Relaxed surfaces of NiIrAs2Se2 (P21)

Miller indices refer to the conventional cell with roughly a = 5.9 Å, b = 5.9 Å, c = 5.9 Å, beta = 90.0°. A slab's termination, or an adsorbate's site, needn't be the most stable one. Unless it was free, the lattice is the bulk crystal's, which may come from another functional.

A (001) slab (8 As, 4 Ir, 4 Ni and 8 Se atoms), relaxed in r2SCAN:
24
Lattice="5.8955 0 0 0 5.9363 0 0 0 24.6664" pbc="T T F"
Se 2.197 2.229 7.174
As 0.772 5.057 7.233
Ni 0.068 2.98 8.044
Ir 2.882 5.931 8.008
Se 5.238 0.726 8.418
As 3.694 3.655 8.511
As 2.268 0.738 10.16
Se 0.754 3.744 10.176
Ir 3.045 2.966 10.824
Ni 0.091 0.055 10.901
As 5.285 2.261 11.541
Se 3.739 5.277 11.525
Se 2.302 2.309 13.141
As 0.755 5.229 13.125
Ni 0.055 3.023 13.766
Ir 2.995 5.934 13.842
Se 5.287 0.776 14.49
As 3.773 3.706 14.506
As 2.346 0.687 16.155
Se 0.803 3.694 16.249
Ni 0.077 0.012 16.622
Ir 3.159 2.963 16.658
As 5.269 2.089 17.433
Se 3.843 5.197 17.493

A (010) slab (8 As, 4 Ir, 4 Ni and 8 Se atoms), relaxed in r2SCAN with the first 12 atoms held:
24
Lattice="5.8955 0 0 -0.0726 5.9406 0 0 0 24.6733" pbc="T T F"
As 5.198 0.767 10.128
Se 2.169 5.136 10.174
Ir 2.963 1.513 10.826
Ni 5.815 4.488 10.878
Se 0.65 2.202 11.577
As 3.625 3.757 11.558
Se 3.654 0.804 13.142
As 0.625 5.173 13.096
Ni 0.007 1.452 13.847
Ir 2.86 4.428 13.794
As 2.198 2.184 14.527
Se 5.173 3.738 14.545
Se 3.832 0.84 7.19
As 0.818 5.365 7.202
Ni 0.071 1.478 8.043
Ir 2.927 4.553 8.01
Se 5.257 3.788 8.428
As 2.293 2.221 8.521
As 5.251 0.797 16.19
Se 2.237 5.17 16.227
Ni -0.015 4.47 16.645
Ir 3.006 1.617 16.669
Se 0.764 2.311 17.488
As 3.834 3.735 17.468

A (100) slab (8 As, 4 Ir, 4 Ni and 8 Se atoms), relaxed in r2SCAN with the first 12 atoms held:
24
Lattice="5.941 0 0 0 5.9363 0 0 0 24.5742" pbc="T T F"
Se 0.903 3.651 10.08
As 3.856 5.235 10.072
Ir 1.621 0.031 10.762
Ir 4.537 2.999 10.829
Se 5.254 0.683 11.512
As 2.301 2.267 11.519
As 5.309 3.697 13.055
Se 2.338 5.216 13.067
Ni 1.596 2.947 13.718
Ni 4.633 5.915 13.768
As 0.92 0.729 14.432
Se 3.891 2.248 14.42
Se 2.517 5.143 7.14
As 5.579 3.835 7.195
Ni 1.685 3.02 7.959
Ni 4.688 5.849 7.989
As 1.003 0.698 8.424
Se 3.973 2.261 8.376
As 3.944 5.222 16.038
Se 0.997 3.643 16.086
Ir 1.694 0.064 16.547
Ir 4.61 2.929 16.55
Se 5.405 0.696 17.4
As 2.49 2.196 17.393

A (012) slab (16 As, 8 Ir, 8 Ni and 16 Se atoms), relaxed in r2SCAN with the first 18 atoms held:
48
Lattice="5.8955 0 0 -0.0726 13.2758 0 0 0 24.9009" pbc="T T F"
As 2.27 4.255 10.473
Ni 0.08 3.32 10.824
Ir 2.932 9.913 10.795
Se 3.727 2.399 11.088
Se 2.241 12.301 11.198
Se 5.246 10.276 11.748
Se 0.722 6.934 11.794
Ir 3.036 5.954 12.074
Ni -0.007 12.641 12.093
As 5.27 4.997 12.428
As 0.77 1.655 12.473
As 2.27 9.564 13.13
As 3.698 12.922 13.051
Ir 3.005 1.946 13.451
Ni 0.08 8.628 13.48
Se 3.727 7.708 13.744
Se 2.314 4.334 13.854
Se 5.318 2.309 14.404
As 0.883 3.888 7.37
As 3.737 2.261 7.744
As 1.964 12.172 7.92
Ir 2.972 4.49 8.245
Se 2.241 6.954 8.423
Se 3.658 10.425 8.393
Ni 5.832 11.266 8.532
Se 5.311 5.08 8.94
Se 0.638 1.806 9.054
Ir 2.917 0.697 9.345
Ni 0.09 7.274 9.543
As 5.091 13.033 9.672
As 0.739 9.538 9.809
As 3.693 7.603 10.297
Se 0.805 12.229 14.542
Ni 0.033 4.646 14.736
Ir 3.124 11.253 14.754
As 5.327 10.294 15.01
As 0.695 6.867 15.216
As 3.743 4.998 15.716
As 2.368 1.495 15.787
Ni 0.09 0.718 15.991
Ir 2.925 7.329 16.026
Ni 0.604 8.869 16.246
Se 3.82 12.957 16.48
Se 2.584 9.744 16.685
Ir 3.052 3.282 17.175
Se 0.766 4.206 17.16
Se 5.046 7.465 17.264
As 5.23 2.301 17.603
